Relaxed structures: P63/mmc YCuO2(11-22) on Pm-3m BaZrO3(100)

1 cell of YCuO2(11-22) on 4 of BaZrO3(100), with [1-100] along [011]; the film is strained by −0.1% and −2.7% in the plane and +1.2% along its normal. The learned potential PET-MAD placed the film on the substrate, for up to three pairs of terminations. DFT then relaxed up to 6 Å on each side of the interface, with the rest of the substrate held and the rest of the film rigid, and the same atoms of each slab alone.

The strained slab of P63/mmc YCuO2(11-22) alone (22 Cu, 44 O and 22 Y atoms), relaxed in r2SCAN+rVV10:
88
Lattice="4.1947 4.1947 0 -8.3894 8.3894 0 0 0 33.6" pbc="T T F"
O 0.359 0.512 7.118
Cu -0.895 1.62 7.702
O -2.158 2.854 8.105
Y -6.46 8.957 8.342
Y 0.014 6.488 8.426
O -5.524 10.806 8.696
O -2.042 5.915 8.768
Cu 1.726 3.704 9.17
Cu -3.26 7.096 9.299
O 0.382 4.799 9.688
O -4.551 8.296 9.669
Y -1.739 4.03 9.898
Y -4.03 10.432 10.159
O 0.31 7.545 10.298
O -7.286 8.25 10.292
Cu -0.189 1.057 10.792
Cu -0.946 8.706 10.866
O -1.371 2.28 11.405
O -2.158 9.934 11.384
Y 0.709 5.779 11.717
Y -5.521 7.786 11.664
O -1.39 5.041 11.999
O -4.925 9.937 12.067
Cu -2.587 6.27 12.54
Cu 2.273 2.788 12.601
O 1.088 4.03 13.111
O -3.813 7.471 13.105
Y -1.02 3.303 13.402
Y -3.119 9.592 13.404
O 1.068 6.792 13.701
O -6.599 7.515 13.703
Cu -0.149 8.002 14.253
Cu -7.82 8.72 14.255
O -0.644 1.545 14.806
O -1.372 9.205 14.806
Y 1.445 5.032 15.103
Y -4.849 7.126 15.105
O -0.662 4.327 15.402
O -4.134 9.245 15.403
Cu -1.878 5.537 15.954
Cu -5.354 10.449 15.956
O 1.822 3.275 16.507
O -3.101 6.74 16.507
Y -0.284 2.567 16.804
Y -2.384 8.856 16.805
O 1.804 6.056 17.103
O -5.863 6.779 17.104
Cu 0.587 7.266 17.654
Cu -7.084 7.984 17.657
O 0.092 0.809 18.208
O -0.636 8.469 18.208
Y 2.181 4.296 18.504
Y -4.113 6.39 18.506
O 0.075 3.591 18.803
O -3.398 8.509 18.805
Cu -1.142 4.801 19.355
Cu -4.619 9.713 19.358
O -2.365 6.004 19.909
O -5.832 10.928 19.908
Y 0.452 1.831 20.205
Y -1.648 8.12 20.207
O 2.54 5.32 20.504
O -5.127 6.043 20.506
Cu 1.346 6.551 21.017
Cu -6.359 7.253 21.057
O 0.142 7.775 21.564
O -7.566 8.476 21.606
Y 2.911 3.562 21.884
Y -3.423 5.723 21.935
O 0.804 2.851 22.205
O -2.619 7.776 22.229
Cu -3.819 9.021 22.746
Cu -0.39 4.075 22.793
O -1.661 5.278 23.327
O -5.067 10.193 23.312
Y -0.759 7.309 23.471
Y -7.198 9.477 23.696
O 3.248 4.552 23.919
O -4.401 5.241 23.939
Cu -5.698 6.442 24.298
Cu 1.913 5.649 24.462
O 0.758 6.93 24.919
O -6.915 7.61 24.866
Y -4.783 11.252 25.182
Y -2.516 4.592 25.274
O 1.585 2.265 25.508
Cu 0.336 3.511 25.907
O -0.935 4.585 26.507

The interface (20 Ba, 22 Cu, 104 O, 22 Y and 20 Zr atoms), relaxed in r2SCAN+rVV10:
188
Lattice="4.1947 4.1947 0 -8.3894 8.3894 0 0 0 53.76" pbc="T T F"
O 0.002 2.095 7.304
O -2.094 4.192 7.305
O 2.101 4.192 7.305
O -4.192 6.289 7.304
Zr -2.099 6.288 7.332
O 0.002 6.289 7.304
Zr 2.095 6.288 7.332
O -6.289 8.387 7.305
O -2.094 8.387 7.305
Zr -6.294 10.483 7.332
O -4.192 10.484 7.304
Zr -2.099 10.483 7.332
Ba -0.002 4.192 9.239
Ba 4.193 4.192 9.239
Ba -4.197 8.387 9.239
Ba -0.002 8.387 9.239
O -2.095 2.096 9.314
O -6.29 6.29 9.314
O -2.095 6.29 9.314
O -6.29 10.485 9.314
O 0.001 2.095 11.425
Zr 2.095 2.096 11.434
O -2.094 4.194 11.426
O 2.1 4.194 11.426
O -4.193 6.289 11.425
Zr -2.1 6.291 11.434
O 0.001 6.289 11.425
Zr 2.095 6.291 11.434
O -6.289 8.388 11.426
O -2.094 8.388 11.426
O -4.193 10.484 11.425
Zr -2.1 10.486 11.434
Ba 0 0 13.509
O -2.097 2.097 13.509
O 2.097 2.097 13.509
Ba -4.195 4.195 13.509
Ba 0 4.195 13.509
O -6.292 6.292 13.509
O -2.097 6.292 13.509
Ba -4.195 8.389 13.509
Zr -2.097 2.097 15.607
O 0 2.097 15.607
Zr 2.097 2.097 15.607
O -2.097 4.195 15.607
O 2.097 4.195 15.607
Zr -6.292 6.292 15.607
O -4.195 6.292 15.607
Zr -2.097 6.292 15.607
O 0 6.292 15.607
O -6.292 8.389 15.607
O -2.097 8.389 15.607
O -4.195 10.487 15.607
Ba 0 0 17.704
O -2.097 2.097 17.704
O 2.097 2.097 17.704
Ba -4.195 4.195 17.704
Ba 0 4.195 17.704
O -6.292 6.292 17.704
O -2.097 6.292 17.704
Ba -4.195 8.389 17.704
Zr -2.097 2.097 19.801
O 0 2.097 19.801
Zr 2.097 2.097 19.801
O -2.097 4.195 19.801
O 2.097 4.195 19.801
Zr -6.292 6.292 19.801
O -4.195 6.292 19.801
Zr -2.097 6.292 19.801
O 0 6.292 19.801
O -6.292 8.389 19.801
O -2.097 8.389 19.801
O -4.195 10.487 19.801
Ba -4.178 8.399 21.822
O -2.094 10.454 21.845
O -2.05 2.053 21.937
O 2.042 2.191 21.928
Ba -4.183 4.206 21.891
Ba -0.003 4.173 21.878
Ba 4.166 4.194 21.895
O -2.084 6.287 21.888
O -6.244 8.409 23.726
O -0.005 6.194 23.872
O -4.143 6.306 23.898
O -2.029 8.415 23.931
O -2.166 4.181 24.029
Zr -2.043 6.301 23.982
Zr -6.269 6.35 23.951
O -4.198 10.537 23.97
O -0.034 1.988 24.145
Zr 2.034 6.255 24.081
Zr -6.338 10.439 24.057
O 2.032 4.138 24.186
Ba -4.1 8.425 25.63
O -6.128 6.565 25.946
Ba -0.162 4.094 25.979
Ba -4.227 4.514 26.053
O -1.998 6.423 26.11
Ba -4.218 12.398 26.073
O 1.845 6.364 26.181
O -6.163 10.022 26.21
Cu -2.526 7.258 27.757
O -3.531 8.824 28.182
O 0.326 4.396 28.31
Y 1.168 6.341 28.344
Y -5.737 8.909 28.387
O -2.934 4.373 28.556
O -7.69 7.941 28.597
Cu -3.983 5.713 29.186
Cu -0.355 0.764 29.417
O -5.202 7.003 29.635
Y -3.023 10.291 29.819
O -1.509 2.071 29.857
Y -1.068 4.33 29.946
O -0.225 6.388 30.195
O -5.257 9.855 30.253
Cu -1.511 7.523 30.746
Cu 1.929 2.678 30.863
O 0.691 3.874 31.402
O -2.767 8.661 31.383
Y 1.408 5.974 31.721
Y -4.928 8.048 31.661
O -7.027 7.268 31.861
O -2.09 3.898 31.993
Cu -8.232 8.505 32.424
Cu -3.316 5.099 32.517
O -1.016 1.347 33.072
O -4.537 6.312 33.051
Y -0.349 3.487 33.359
Y -2.444 9.782 33.358
O 0.366 5.606 33.658
O -4.551 9.078 33.657
Cu -0.855 6.811 34.211
Cu -5.768 10.287 34.208
O 1.399 3.101 34.762
O -2.068 8.025 34.762
Y 2.116 5.217 35.06
Y -4.174 7.317 35.058
O -1.363 3.14 35.359
O -6.28 6.612 35.357
Cu -2.584 4.345 35.912
Cu -7.497 7.822 35.909
O -0.331 0.635 36.463
O -3.797 5.56 36.462
Y 0.387 2.751 36.761
Y -1.708 9.046 36.759
O 1.102 4.87 37.06
O -3.815 8.341 37.058
Cu -0.119 6.075 37.612
Cu -5.032 9.551 37.61
O 2.135 2.365 38.164
O -1.332 7.289 38.163
Y 2.852 4.481 38.462
Y -3.438 6.581 38.46
O -0.627 2.404 38.761
O -5.544 5.876 38.759
Cu -1.848 3.609 39.313
Cu -6.761 7.086 39.311
O -3.061 4.824 39.864
O -7.984 8.289 39.864
Y 1.123 2.015 40.163
Y -0.972 8.31 40.161
O 1.838 4.134 40.461
O -3.079 7.606 40.46
Cu 0.606 5.344 41.013
Cu -4.273 8.836 40.973
O -5.477 10.06 41.52
O -0.601 6.566 41.562
Y -2.708 5.847 41.839
Y 3.542 3.813 41.89
O 0.151 1.672 42.185
O -4.815 5.136 42.161
Cu -1.049 2.916 42.702
Cu -6.009 6.36 42.749
O -2.296 4.088 43.267
O -7.28 7.563 43.283
Y -6.378 9.594 43.427
Y -0.233 7.567 43.652
O 2.565 3.331 43.895
O -2.371 6.837 43.874
Cu 1.267 4.532 44.253
Cu -3.706 7.934 44.418
O 0.051 5.701 44.821
O -4.861 9.215 44.875
Y -2.012 5.148 45.138
Y -3.94 11.072 45.229
O -4.034 4.55 45.463
Cu -5.283 5.796 45.862
O -6.554 6.87 46.463
